Relaxed structures from a DFT study of CH3N(C)CH2C adsorbed on Al/Co-terminated CoAl(110)

They can include metastable forms and reference structures, such as a clean host or a free molecule. Learned potentials proposed many of the starting structures, and made any amorphous part.

A slab (Al32C4Co32H5N), relaxed in rev-vdW-DF2 with the first 32 atoms held:
74
Lattice="9.8332 0 0 -3.2777 9.2708 0 0 0 22.5" pbc="T T F"
Al 0 0 6
Co 2.458 0 6
Al 4.917 0 6
Co 7.375 0 6
Co -0.819 2.318 6
Al 1.639 2.318 6
Co 4.097 2.318 6
Al 6.555 2.318 6
Al -1.639 4.635 6
Co 0.819 4.635 6
Al 3.278 4.635 6
Co 5.736 4.635 6
Co -2.458 6.953 6
Al 0 6.953 6
Co 2.458 6.953 6
Al 4.917 6.953 6
Co 0.819 1.159 8.007
Al 3.278 1.159 8.007
Co 5.736 1.159 8.007
Al 8.194 1.159 8.007
Al 0 3.477 8.007
Co 2.458 3.477 8.007
Al 4.917 3.477 8.007
Co 7.375 3.477 8.007
Co -0.819 5.794 8.007
Al 1.639 5.794 8.007
Co 4.097 5.794 8.007
Al 6.555 5.794 8.007
Al -1.639 8.112 8.007
Co 0.819 8.112 8.007
Al 3.278 8.112 8.007
Co 5.736 8.112 8.007
Al 4.929 0.018 9.962
Co 7.355 0.01 10.019
Al 9.823 0.011 10.011
Al 1.628 2.321 10.01
Co 4.113 2.303 10.019
Al 6.557 2.32 10.047
Co 9 2.329 10.015
Co 0.806 4.647 10.014
Al 3.29 4.63 10.011
Co 5.751 4.626 10.015
Co -2.444 6.945 10.013
Al -0.014 6.934 9.964
Al 4.922 6.945 10.01
Co 2.441 6.966 10.006
Co -0.802 9.259 10.006
Al -1.638 4.637 10.052
Co 0.789 1.187 11.943
Co 2.459 3.47 11.925
Co 4.132 5.775 11.943
Co 0.818 8.109 11.943
Co 5.728 8.111 11.925
Co 7.373 3.474 11.986
Co 5.625 1.004 12.078
Al 8.166 1.141 12.149
Al 3.187 1.199 12.129
Al 4.908 3.445 12.149
Al 0.005 3.515 12.147
Al 1.736 5.742 12.106
Al 6.589 5.812 12.146
Co -0.703 5.961 12.08
Al 3.344 8.04 12.131
Al -1.722 8.188 12.104
C 0.074 7.068 13.315
C 1.554 9.16 13.279
N 0.357 7.48 14.56
C 1.209 8.683 14.668
H 3.949 0.196 15.239
H 2.123 8.439 15.247
H -0.735 5.96 15.459
C -0.128 6.82 15.765
H 0.717 6.473 16.382
H -0.744 7.511 16.362

A slab (Al32C4Co32H5N), relaxed in rev-vdW-DF2 with the first 32 atoms held:
74
Lattice="9.8332 0 0 -3.2777 9.2708 0 0 0 22.5" pbc="T T F"
Al 0 0 6
Co 2.458 0 6
Al 4.917 0 6
Co 7.375 0 6
Co -0.819 2.318 6
Al 1.639 2.318 6
Co 4.097 2.318 6
Al 6.555 2.318 6
Al -1.639 4.635 6
Co 0.819 4.635 6
Al 3.278 4.635 6
Co 5.736 4.635 6
Co -2.458 6.953 6
Al 0 6.953 6
Co 2.458 6.953 6
Al 4.917 6.953 6
Co 0.819 1.159 8.007
Al 3.278 1.159 8.007
Co 5.736 1.159 8.007
Al 8.194 1.159 8.007
Al 0 3.477 8.007
Co 2.458 3.477 8.007
Al 4.917 3.477 8.007
Co 7.375 3.477 8.007
Co -0.819 5.794 8.007
Al 1.639 5.794 8.007
Co 4.097 5.794 8.007
Al 6.555 5.794 8.007
Al -1.639 8.112 8.007
Co 0.819 8.112 8.007
Al 3.278 8.112 8.007
Co 5.736 8.112 8.007
Co 2.461 0.012 10.035
Co -0.807 2.337 9.963
Al 1.643 2.309 10.04
Co 4.097 2.306 10.035
Al 6.526 2.336 9.998
Co 0.814 4.626 9.998
Al 3.266 4.639 10.027
Co 5.737 4.64 10.013
Al 8.188 4.644 10.023
Al 4.917 6.94 10.011
Co 7.369 6.949 10.015
Al 0.008 6.951 10.024
Co 2.46 6.964 9.999
Co 4.094 9.246 9.962
Al -3.242 9.254 9.991
Al 4.92 0.011 10.051
Al 8.199 1.163 11.803
Co 4.095 5.837 11.95
Co 7.285 3.427 12.042
Co 2.428 3.459 11.965
Co -0.823 5.774 11.951
Co 0.834 8.12 11.966
Co 5.785 8.182 12.026
Co 0.709 1.05 12.111
Co 5.859 1.273 12.108
Al -0.016 3.467 12.103
Al 4.833 3.543 12.131
Al 1.637 5.793 12.129
Al -1.573 8.058 12.148
Al 3.272 8.133 12.126
Al 3.28 1.155 12.192
Al 6.552 5.802 12.167
C 9.374 0.199 13.295
C 7.057 2.088 13.327
N 7.803 1.802 14.429
C 8.546 0.503 14.553
H 4.54 8.967 14.739
H -0.417 3.107 14.897
H 7.776 3.802 15.058
C 8.376 2.899 15.214
H 9.196 0.591 15.438
H 8.379 2.616 16.278
